Relaxed point defects in ReScMgN4 (R3)

Each is one defect in a periodic cell, named by the atoms that it adds and removes. Nearby atoms may have rearranged, and its site needn't be the most stable one. Unless it was free, the lattice is the bulk crystal's, which may come from another functional.

Ga in place of one Mg atom (GaMg11N48Re12Sc12, charge +1), loosely relaxed in r2SCAN:
84
Lattice="7.3729 -4.2567 6.7727 -7.3729 -4.2567 6.7727 0 -8.5135 -6.7727" pbc="T T T"
N -2.6 -10.006 -4.083
N 2.591 -10.015 -4.088
N 0.033 -5.51 -4.058
Mg -1.879 -11.018 -2.447
Mg 3.144 -8.908 -2.446
Mg -1.253 -5.621 -2.441
Sc 1.213 -11.444 -0.906
Sc -3.145 -8.048 -0.869
Sc 1.881 -6.044 -0.888
N 2.461 -9.734 -0.655
N -2.271 -10.008 -0.642
N -0.239 -5.894 -0.629
N 0.004 -11.297 0.787
Re -1.755 -10.926 0.832
Re 3.009 -8.814 0.828
N 2.44 -7.098 0.784
Sc -4.538 -13.13 0.917
N -2.568 -12.545 0.886
Sc 6.284 -10.137 0.914
N 4.825 -8.707 0.874
Re -1.248 -5.822 0.89
N -2.232 -4.304 0.896
Sc -1.748 -2.292 0.914
N 5.138 -11.884 1.019
N -5.486 -11.252 1.031
N -2.444 -7.227 0.961
N 0.344 -2.377 1.014
N 2.564 -12.55 2.376
N -2.074 -10.015 2.392
N 2.398 -9.522 2.362
N -4.737 -8.674 2.423
N -0.266 -5.915 2.374
N 2.223 -4.269 2.366
Re 4.362 -12.5 2.545
Mg 1.143 -11.121 2.486
Ga -2.874 -8.267 2.517
Mg 1.758 -6.233 2.508
Re 1.272 -2.741 2.537
Re -5.62 -10.29 2.558
N -0.172 -14.318 2.719
N 5.087 -5.749 2.731
N -4.939 -5.444 2.741
N 4.859 -11.546 4.021
N -5.063 -11.228 4.002
N 0.196 -2.787 4.005
Re -1.231 -14.293 4.208
Re 5.611 -6.689 4.215
Re -4.379 -4.545 4.229
N -2.211 -12.755 4.254
Sc -1.689 -10.79 4.321
Sc 2.83 -8.899 4.308
N 4.791 -8.312 4.263
N -2.312 -7.65 4.28
Sc -1.111 -5.883 4.301
N -2.559 -4.452 4.276
N 0.401 -10.869 4.4
N 1.88 -7.033 4.404
N -0.316 -14.477 5.747
N 2.224 -12.805 5.787
N -4.855 -8.32 5.76
N 5.312 -5.81 5.755
N -4.996 -5.26 5.762
N 2.6 -4.466 5.764
Mg 1.697 -14.756 5.88
Re 1.294 -11.265 5.937
Re -3.06 -8.242 5.879
Mg -6.266 -6.847 5.88
Re 1.741 -6.046 5.924
Mg 4.552 -3.915 5.876
N 2.646 -10.062 6.101
N -2.6 -9.977 6.07
N 0.005 -5.526 6.069
N -2.538 -7.252 7.306
N 0.193 -11.289 7.389
N 2.325 -6.961 7.388
Mg -1.888 -11.015 7.717
Mg 3.105 -8.885 7.723
Mg -1.229 -5.604 7.703
Sc -3.135 -8.067 9.226
Sc 1.204 -11.403 9.263
Sc 1.945 -6.01 9.256
N 0.008 -11.317 10.94
N -2.448 -7.112 10.931
N 2.438 -7.089 10.955

Ga in place of one Mg atom (GaMg11N48Re12Sc12, charge -1), loosely relaxed in r2SCAN:
84
Lattice="7.3729 -4.2567 6.7727 -7.3729 -4.2567 6.7727 0 -8.5135 -6.7727" pbc="T T T"
N 2.622 -10.056 -4.084
N -2.605 -10.007 -4.074
N 0.052 -5.501 -4.106
Mg 3.145 -8.918 -2.452
Mg -1.227 -5.627 -2.483
Mg -1.91 -10.998 -2.411
Sc 1.206 -11.425 -0.905
Sc 1.865 -6.065 -0.893
Sc -3.115 -7.951 -0.832
N 2.479 -9.735 -0.657
N -0.215 -5.905 -0.703
N -2.315 -9.981 -0.606
N 0.027 -11.287 0.786
Re -1.745 -10.94 0.839
Re 3.023 -8.817 0.831
N 2.431 -7.113 0.801
Re -1.273 -5.771 0.794
N -2.243 -4.24 0.825
Sc -4.49 -13.166 0.915
N -2.538 -12.585 0.863
Sc 6.292 -10.142 0.905
N 4.839 -8.695 0.87
Sc -1.741 -2.267 0.908
N 5.152 -11.904 0.999
N -5.42 -11.275 1.026
N -2.484 -7.173 0.981
N 0.346 -2.376 1.016
N 2.562 -12.558 2.365
N -2.065 -10.04 2.407
N 2.423 -9.545 2.361
N -0.354 -6.009 2.35
N 2.161 -4.3 2.408
Re 4.363 -12.502 2.536
Mg 1.145 -11.128 2.483
N -4.698 -8.701 2.468
Ga -2.803 -8.246 2.544
Mg 1.649 -6.263 2.492
Re -5.589 -10.309 2.557
Re 1.257 -2.745 2.551
N -0.161 -14.333 2.726
N 5.101 -5.747 2.722
N -4.951 -5.455 2.728
N 4.875 -11.545 3.99
N -5.073 -11.259 4.012
N 0.173 -2.742 4.016
Re -1.209 -14.321 4.223
N 4.814 -8.317 4.217
Re 5.624 -6.689 4.2
Re -4.382 -4.553 4.215
N -2.572 -4.434 4.24
N -2.208 -12.8 4.263
Sc -1.677 -10.826 4.317
Sc 2.853 -8.897 4.301
Sc -1.13 -5.917 4.253
N 0.419 -10.888 4.399
N -2.383 -7.583 4.36
N 1.873 -7.052 4.39
N 5.294 -5.821 5.742
N 2.568 -4.466 5.75
N -0.271 -14.476 5.755
N 2.249 -12.799 5.804
N -4.873 -8.354 5.815
N -4.977 -5.284 5.756
Mg 1.758 -14.747 5.898
Re 1.315 -11.263 5.939
Re -3.072 -8.257 5.934
Mg -6.252 -6.87 5.886
Re 1.719 -6.06 5.914
Mg 4.522 -3.941 5.883
N -2.54 -10.001 6.044
N 2.677 -10.059 6.082
N -0.022 -5.575 6.07
N 0.218 -11.286 7.396
N -2.544 -7.307 7.41
N 2.31 -6.973 7.38
Mg -1.862 -10.998 7.705
Mg 3.122 -8.898 7.719
Mg -1.24 -5.666 7.708
Sc 1.946 -6.02 9.25
Sc 1.226 -11.455 9.266
Sc -3.186 -8.077 9.265
N 0.024 -11.305 10.94
N -2.411 -7.151 10.959
N 2.423 -7.095 10.952

Ga in place of one Mg atom (GaMg11N48Re12Sc12, atomic moments summing to 0.9 μB), relaxed in r2SCAN:
84
Lattice="7.3729 -4.2567 6.7727 -7.3729 -4.2567 6.7727 0 -8.5135 -6.7727" pbc="T T T"
N -2.594 -10.002 -4.083
N 2.593 -10.017 -4.086
N 0.04 -5.498 -4.085
Mg 3.146 -8.902 -2.451
Mg -1.236 -5.618 -2.461
Mg -1.892 -11.011 -2.436
Sc 1.209 -11.431 -0.908
Sc -3.129 -8.019 -0.859
Sc 1.884 -6.042 -0.895
N 2.469 -9.729 -0.66
N -0.221 -5.886 -0.663
N -2.294 -10 -0.632
N 0.016 -11.295 0.785
Re -1.751 -10.936 0.832
Re 3.015 -8.811 0.826
N 2.439 -7.1 0.79
Re -1.252 -5.794 0.848
Sc -4.521 -13.142 0.912
N -2.557 -12.565 0.874
Sc 6.288 -10.133 0.906
N 4.831 -8.699 0.868
N -2.239 -4.272 0.866
Sc -1.743 -2.279 0.906
N 5.141 -11.886 1.008
N -5.458 -11.257 1.023
N -2.453 -7.2 0.954
N 0.345 -2.376 1.01
N 2.566 -12.551 2.375
N -2.076 -10.023 2.391
N 2.409 -9.529 2.358
N -4.723 -8.678 2.428
N -0.294 -5.937 2.362
N 2.203 -4.272 2.384
Re 4.366 -12.498 2.54
Mg 1.146 -11.121 2.48
Ga -2.847 -8.254 2.517
Mg 1.719 -6.236 2.5
Re 1.265 -2.737 2.54
Re -5.607 -10.292 2.551
N -0.17 -14.32 2.72
N 5.093 -5.752 2.721
N -4.95 -5.444 2.73
N 4.871 -11.543 4.006
N -5.066 -11.231 4.002
N 0.185 -2.769 4.007
Re -1.225 -14.3 4.213
N 4.798 -8.314 4.244
Re 5.613 -6.688 4.206
Re -4.385 -4.544 4.218
N -2.207 -12.767 4.258
Sc -1.682 -10.794 4.315
Sc 2.836 -8.896 4.302
N -2.335 -7.613 4.297
Sc -1.12 -5.895 4.274
N -2.57 -4.443 4.257
N 0.414 -10.863 4.394
N 1.882 -7.035 4.396
N -0.298 -14.477 5.747
N 5.299 -5.81 5.745
N 2.233 -12.797 5.783
N -4.86 -8.324 5.768
N -4.996 -5.262 5.754
N 2.585 -4.461 5.76
Mg 1.721 -14.748 5.882
Re 1.305 -11.258 5.932
Re -3.06 -8.239 5.893
Mg -6.26 -6.857 5.877
Re 1.732 -6.048 5.918
Mg 4.538 -3.921 5.876
N -2.572 -9.986 6.048
N 2.656 -10.053 6.095
N -0.007 -5.546 6.066
N 0.203 -11.287 7.384
N -2.535 -7.277 7.355
N 2.315 -6.96 7.384
Mg -1.88 -11.004 7.699
Mg 3.111 -8.882 7.721
Mg -1.236 -5.634 7.701
Sc -3.148 -8.072 9.235
Sc 1.209 -11.422 9.259
Sc 1.939 -6.008 9.251
N 0.01 -11.31 10.936
N -2.439 -7.12 10.94
N 2.431 -7.085 10.948

Ga in place of one Mg atom (GaMg11N48Re12Sc12, charge +1), loosely relaxed in HSE06:
84
Lattice="7.3729 -4.2567 6.7727 -7.3729 -4.2567 6.7727 0 -8.5135 -6.7727" pbc="T T T"
N -2.584 -10.006 -4.105
N 2.586 -10.002 -4.109
N 0.031 -5.518 -4.079
Mg -1.876 -11.013 -2.453
Mg 3.141 -8.911 -2.449
Mg -1.251 -5.626 -2.447
Sc 1.223 -11.438 -0.904
Sc -3.148 -8.056 -0.867
Sc 1.865 -6.04 -0.886
N -2.268 -10.013 -0.629
N 2.464 -9.726 -0.64
N -0.252 -5.902 -0.617
N 0.009 -11.284 0.782
Re -1.741 -10.923 0.832
Re 3.004 -8.8 0.829
N 2.431 -7.095 0.778
Sc -4.521 -13.106 0.91
N -2.552 -12.534 0.882
Sc 6.254 -10.137 0.908
N 4.812 -8.699 0.868
Re -1.259 -5.839 0.891
N -2.234 -4.325 0.896
Sc -1.733 -2.322 0.908
N 5.123 -11.886 1.031
N -5.474 -11.237 1.042
N -2.449 -7.24 0.961
N 0.353 -2.395 1.024
N 2.577 -12.558 2.383
N -2.068 -10.028 2.391
N 2.404 -9.499 2.361
N -4.749 -8.68 2.432
N -0.29 -5.926 2.373
N 2.224 -4.254 2.378
Mg 1.16 -11.115 2.486
Ga -2.884 -8.286 2.516
Mg 1.745 -6.222 2.509
Re 1.277 -2.732 2.541
Re 4.367 -12.509 2.551
Re -5.627 -10.293 2.567
N -0.179 -14.316 2.735
N 5.092 -5.754 2.745
N -4.938 -5.433 2.756
N 4.859 -11.568 4.02
N -5.081 -11.22 4.003
N 0.217 -2.77 4.005
Re -1.239 -14.305 4.21
Re 5.626 -6.689 4.214
Re -4.384 -4.53 4.23
N -2.21 -12.771 4.251
Sc -1.677 -10.814 4.312
Sc 2.849 -8.873 4.302
N 4.807 -8.303 4.256
N -2.331 -7.657 4.283
Sc -1.145 -5.887 4.298
N -2.572 -4.444 4.271
N 0.409 -10.881 4.41
N 1.888 -7.019 4.415
N -0.336 -14.484 5.746
N 2.223 -12.79 5.798
N -4.842 -8.332 5.769
N 5.328 -5.828 5.755
N -4.99 -5.238 5.761
N 2.586 -4.472 5.772
Mg 1.686 -14.743 5.88
Re 1.3 -11.254 5.942
Re -3.055 -8.254 5.881
Mg -6.248 -6.844 5.879
Re 1.73 -6.046 5.93
Mg 4.548 -3.933 5.877
N -0.004 -5.538 6.05
N 2.643 -10.051 6.08
N -2.581 -9.978 6.051
N -2.536 -7.278 7.304
N 0.215 -11.273 7.389
N 2.303 -6.95 7.388
Mg -1.884 -11.011 7.714
Mg 3.097 -8.885 7.72
Mg -1.226 -5.608 7.7
Sc -3.136 -8.078 9.229
Sc 1.216 -11.394 9.267
Sc 1.935 -6.003 9.257
N 0.013 -11.307 10.934
N -2.445 -7.12 10.926
N 2.431 -7.085 10.95

Ga in place of one Mg atom (GaMg11N48Re12Sc12, atomic moments summing to 0.9 μB), loosely relaxed in HSE06:
84
Lattice="7.3729 -4.2567 6.7727 -7.3729 -4.2567 6.7727 0 -8.5135 -6.7727" pbc="T T T"
N -2.54 -10.002 -4.14
N 2.581 -9.975 -4.129
N 0.009 -5.555 -4.121
Mg -1.854 -10.983 -2.464
Mg 3.124 -8.888 -2.466
Mg -1.242 -5.666 -2.468
Sc 1.239 -11.373 -0.905
Sc -3.119 -8.071 -0.872
Sc 1.839 -6.043 -0.898
N -2.241 -10.015 -0.636
N 2.469 -9.67 -0.648
N -0.289 -5.944 -0.628
N 0.047 -11.249 0.789
Re -1.713 -10.926 0.83
Re 3.008 -8.757 0.83
N 2.416 -7.064 0.8
Sc -4.451 -13.119 0.891
N -2.485 -12.553 0.864
Sc 6.212 -10.103 0.889
N 4.812 -8.628 0.855
Re -1.284 -5.855 0.885
N -2.262 -4.342 0.873
Sc -1.731 -2.357 0.886
N 5.074 -11.842 1.011
N -5.412 -11.256 1.025
N -2.475 -7.245 0.957
N 0.339 -2.436 1.019
N 2.576 -12.587 2.41
N -2.073 -10.04 2.381
N 2.428 -9.494 2.356
N -4.766 -8.696 2.434
N -0.318 -5.942 2.369
Re 4.37 -12.518 2.53
Mg 1.196 -11.116 2.488
Re -5.638 -10.307 2.537
Ga -2.895 -8.295 2.531
Mg 1.708 -6.2 2.519
N 2.199 -4.241 2.457
Re 1.275 -2.706 2.544
N -0.191 -14.332 2.741
N 5.127 -5.769 2.74
N -4.953 -5.402 2.74
N 4.874 -11.593 4.002
N -5.118 -11.225 3.986
N 0.226 -2.692 4.016
Re -1.25 -14.316 4.219
N -2.23 -12.799 4.245
N 4.852 -8.325 4.233
N -2.4 -7.582 4.241
Re 5.646 -6.697 4.208
Re -4.389 -4.509 4.218
N -2.585 -4.388 4.24
Sc -1.663 -10.829 4.312
Sc 2.887 -8.853 4.288
Sc -1.215 -5.907 4.288
N 0.428 -10.932 4.399
N 1.945 -7.001 4.408
N 5.317 -5.838 5.748
N -4.978 -5.234 5.749
N -0.335 -14.473 5.757
N 2.254 -12.789 5.822
N -4.874 -8.373 5.803
N 2.545 -4.451 5.812
Mg 1.682 -14.731 5.89
Re 1.329 -11.25 5.931
Re -3.057 -8.235 5.888
Mg -6.211 -6.857 5.887
Re 1.711 -6.045 5.923
Mg 4.52 -3.96 5.876
N -2.453 -9.959 5.996
N 2.658 -10.029 6.048
N -0.033 -5.611 6.036
N 0.264 -11.249 7.392
N -2.553 -7.304 7.398
N 2.281 -6.951 7.383
Mg -1.836 -10.949 7.67
Mg 3.073 -8.877 7.705
Mg -1.24 -5.701 7.701
Sc -3.143 -8.096 9.236
Sc 1.237 -11.389 9.272
Sc 1.894 -6.016 9.253
N 0.035 -11.295 10.942
N -2.442 -7.14 10.946
N 2.408 -7.069 10.954

Ga in place of one Mg atom (GaMg11N48Re12Sc12, charge -1), loosely relaxed in HSE06:
84
Lattice="7.3729 -4.2567 6.7727 -7.3729 -4.2567 6.7727 0 -8.5135 -6.7727" pbc="T T T"
N -2.561 -10.01 -4.113
N 2.619 -10.034 -4.128
N 0.051 -5.538 -4.132
Mg 3.136 -8.934 -2.466
Mg -1.227 -5.65 -2.486
Mg -1.889 -10.979 -2.425
Sc 1.218 -11.394 -0.896
Sc 1.819 -6.101 -0.895
Sc -3.058 -7.905 -0.795
N -0.209 -5.937 -0.728
N -2.252 -9.98 -0.587
N 2.474 -9.705 -0.645
Re -1.321 -5.795 0.722
N 0.04 -11.262 0.799
Re -1.722 -10.929 0.849
Re 3.017 -8.794 0.837
N 2.417 -7.107 0.809
N -2.264 -4.259 0.784
Sc -4.463 -13.125 0.894
N -2.505 -12.567 0.86
Sc 6.24 -10.137 0.895
N 4.825 -8.67 0.868
Sc -1.722 -2.315 0.891
N 5.105 -11.879 0.995
N -5.374 -11.237 1.025
N -2.528 -7.215 1.037
N 0.357 -2.418 1.025
N -0.471 -6.169 2.349
N 2.568 -12.586 2.396
N -2.057 -10.054 2.414
N 2.429 -9.519 2.362
Re 4.367 -12.521 2.526
Mg 1.179 -11.127 2.502
N -4.701 -8.714 2.526
Mg 1.541 -6.248 2.48
N 2.157 -4.29 2.453
Re -5.597 -10.308 2.553
Ga -2.798 -8.262 2.572
Re 1.271 -2.73 2.551
N -0.192 -14.346 2.733
N 5.149 -5.741 2.733
N -4.951 -5.403 2.741
N 4.885 -11.574 3.957
N -5.101 -11.272 3.984
N 0.211 -2.689 4.018
Re -1.234 -14.335 4.221
N 4.866 -8.3 4.189
Re 5.672 -6.683 4.194
Sc -1.197 -5.939 4.195
Re -4.396 -4.513 4.225
N -2.603 -4.395 4.244
N -2.223 -12.821 4.258
Sc -1.67 -10.859 4.318
Sc 2.904 -8.838 4.284
N 0.405 -10.947 4.411
N -2.429 -7.61 4.406
N 1.924 -7.012 4.391
N 5.327 -5.831 5.732
N -0.306 -14.482 5.751
N 2.289 -12.75 5.845
N -4.976 -5.262 5.757
N 2.532 -4.458 5.798
Mg 1.737 -14.69 5.898
Re 1.334 -11.239 5.94
N -4.85 -8.412 5.879
Mg -6.209 -6.895 5.896
Re 1.69 -6.056 5.907
Mg 4.502 -3.97 5.882
N -2.483 -10.013 6.049
N 2.638 -9.99 6.036
Re -3.061 -8.301 5.962
N -0.049 -5.616 6.015
N 0.273 -11.256 7.411
N -2.541 -7.34 7.412
N 2.247 -6.959 7.375
Mg -1.817 -10.998 7.715
Mg 3.111 -8.887 7.704
Mg -1.241 -5.684 7.685
Sc 1.91 -6.022 9.25
Sc 1.28 -11.413 9.271
Sc -3.186 -8.113 9.273
N 0.063 -11.292 10.931
N -2.434 -7.155 10.955
N 2.402 -7.068 10.962
